Relaxed structures from a DFT study of a free-standing (001) film of 6 cation layers cut from polar orthorhombic (Pca21) Hf0.5Zr0.5O2; polar axis c, Hf and Zr in alternate planes, with 2 × (F⁻ added on the positive face and O replaced by F on the negative face) per 26 Å² cell, faces named by its polarization as cut

They can include metastable forms, forms that only their symmetry keeps from distorting, and reference structures, such as a clean host or a free molecule. Many lattices were held, and may come from another functional. Learned potentials proposed many of the starting structures, and made any amorphous part.

A film (4 F, 6 Hf, 22 O and 6 Zr atoms), relaxed in r2SCAN+rVV10:
38
Lattice="5.0381 0 0 -0.0016 5.2489 0 0 0 29.6" pbc="T T F"
F 3.333 1.179 6.979
F 3.675 3.742 7.145
O 0.7 0.749 7.916
Hf 2.408 5.052 8.182
Zr 4.643 2.279 8.431
O 1.26 3.426 8.681
O 3.039 1.238 9.517
O 3.531 4.001 9.712
O 0.236 1.821 10.451
Zr 1.993 2.85 10.681
Hf 4.181 0.211 11.116
O 0.898 4.458 11.329
O 2.634 1.361 12.099
O 3.154 3.906 12.304
O 4.901 0.805 13.064
Hf 1.619 5.044 13.291
Zr 3.793 2.414 13.704
O 0.514 3.439 13.924
O 2.236 1.26 14.702
O 2.763 4.018 14.901
O 4.485 1.839 15.678
Zr 1.206 2.865 15.899
Hf 3.379 0.235 16.312
O 0.097 4.474 16.539
O 1.844 1.373 17.298
O 2.364 3.917 17.503
O 4.1 0.82 18.273
Hf 0.817 5.067 18.486
Zr 3.005 2.428 18.921
O 4.761 3.459 19.152
O 1.467 1.277 19.889
O 1.958 4.04 20.085
O 3.737 1.852 20.922
Zr 0.353 3 21.171
Hf 2.589 0.226 21.42
O 4.296 4.528 21.688
F 1.316 1.533 22.454
F 1.663 4.097 22.621

A film (4 F, 6 Hf, 22 O and 6 Zr atoms), relaxed in r2SCAN+rVV10:
38
Lattice="5.0381 0 0 -0.0016 5.2489 0 0 0 29.7" pbc="T T F"
F 3.354 1.187 7.025
F 3.695 3.75 7.193
O 0.721 0.759 7.956
Hf 2.426 5.06 8.227
Zr 4.662 2.286 8.477
O 1.277 3.436 8.728
O 3.057 1.246 9.563
O 3.548 4.009 9.759
O 0.256 1.825 10.495
Zr 2.011 2.859 10.727
Hf 4.198 0.219 11.163
O 0.913 4.464 11.377
O 2.65 1.369 12.146
O 3.17 3.914 12.352
O 4.919 0.816 13.108
Hf 1.635 5.052 13.338
Zr 3.808 2.421 13.752
O 0.527 3.45 13.975
O 2.251 1.269 14.75
O 2.777 4.026 14.95
O 4.501 1.844 15.725
Zr 1.22 2.874 15.948
Hf 3.393 0.243 16.362
O 0.109 4.479 16.592
O 1.857 1.38 17.348
O 2.377 3.925 17.554
O 4.114 0.831 18.322
Hf 0.83 5.075 18.537
Zr 3.016 2.435 18.973
O 4.771 3.47 19.206
O 1.479 1.285 19.94
O 1.969 4.048 20.138
O 3.749 1.858 20.972
Zr 0.364 3.01 21.224
Hf 2.6 0.234 21.473
O 4.305 4.535 21.745
F 1.329 1.543 22.506
F 1.672 4.107 22.675

A film (4 F, 6 Hf, 22 O and 6 Zr atoms), relaxed in r2SCAN+rVV10:
38
Lattice="5.0381 0 0 -0.0016 5.2489 0 0 0 29.7" pbc="T T F"
F 3.307 1.179 7.021
F 3.647 3.743 7.191
O 0.675 0.754 7.946
Hf 2.379 5.053 8.224
Zr 4.616 2.277 8.472
O 1.228 3.432 8.727
O 3.01 1.239 9.559
O 3.499 4.001 9.759
O 0.212 1.811 10.484
Zr 1.962 2.851 10.726
Hf 4.149 0.213 11.161
O 0.86 4.447 11.383
O 2.603 1.362 12.144
O 3.121 3.909 12.356
O 4.878 0.82 13.096
Hf 1.586 5.043 13.34
Zr 3.759 2.411 13.753
O 0.468 3.458 13.99
O 2.202 1.261 14.75
O 2.723 4.014 14.964
O 4.467 1.808 15.705
Zr 1.171 2.859 15.955
Hf 3.337 0.243 16.372
O 0.031 4.428 16.634
O 1.807 1.37 17.352
O 2.317 3.922 17.577
O 4.088 0.875 18.299
Hf 0.762 5.041 18.551
Zr 2.982 2.443 18.992
O 4.652 3.538 19.299
O 1.399 1.301 19.932
O 1.883 4.034 20.184
O 3.718 1.764 20.972
Zr 0.402 2.829 21.304
Hf 2.408 0.307 21.526
F 4.112 4.405 21.953
O 1.197 1.49 22.48
F 1.508 4.086 22.679

A film (4 F, 6 Hf, 22 O and 6 Zr atoms), relaxed in r2SCAN+rVV10:
38
Lattice="5.0381 0 0 -0.0016 5.2489 0 0 0 29.7" pbc="T T F"
F 3.465 1.183 7.019
O 3.775 3.78 7.221
F 0.863 0.869 7.739
Hf 2.563 4.963 8.173
Zr 4.57 2.439 8.394
O 1.251 3.51 8.729
O 3.089 1.237 9.514
O 3.571 3.969 9.77
O 0.325 1.725 10.39
Zr 1.988 2.828 10.708
Hf 4.208 0.232 11.148
O 0.876 4.388 11.409
O 2.654 1.353 12.121
O 3.161 3.908 12.354
O 4.948 0.861 13.053
Hf 1.632 5.032 13.331
Zr 3.799 2.414 13.746
O 0.49 3.486 14.013
O 2.246 1.263 14.736
O 2.761 4.012 14.964
O 4.517 1.789 15.687
Zr 1.208 2.861 15.955
Hf 3.375 0.243 16.369
O 0.058 4.414 16.648
O 1.846 1.367 17.346
O 2.353 3.922 17.579
O 4.131 0.885 18.292
Hf 0.799 5.041 18.553
Zr 3.019 2.445 18.992
O 4.682 3.548 19.31
O 1.436 1.304 19.931
O 1.918 4.035 20.186
O 3.757 1.762 20.971
Zr 0.437 2.832 21.307
Hf 2.445 0.309 21.527
F 4.145 4.403 21.961
O 1.233 1.492 22.48
F 1.543 4.089 22.681
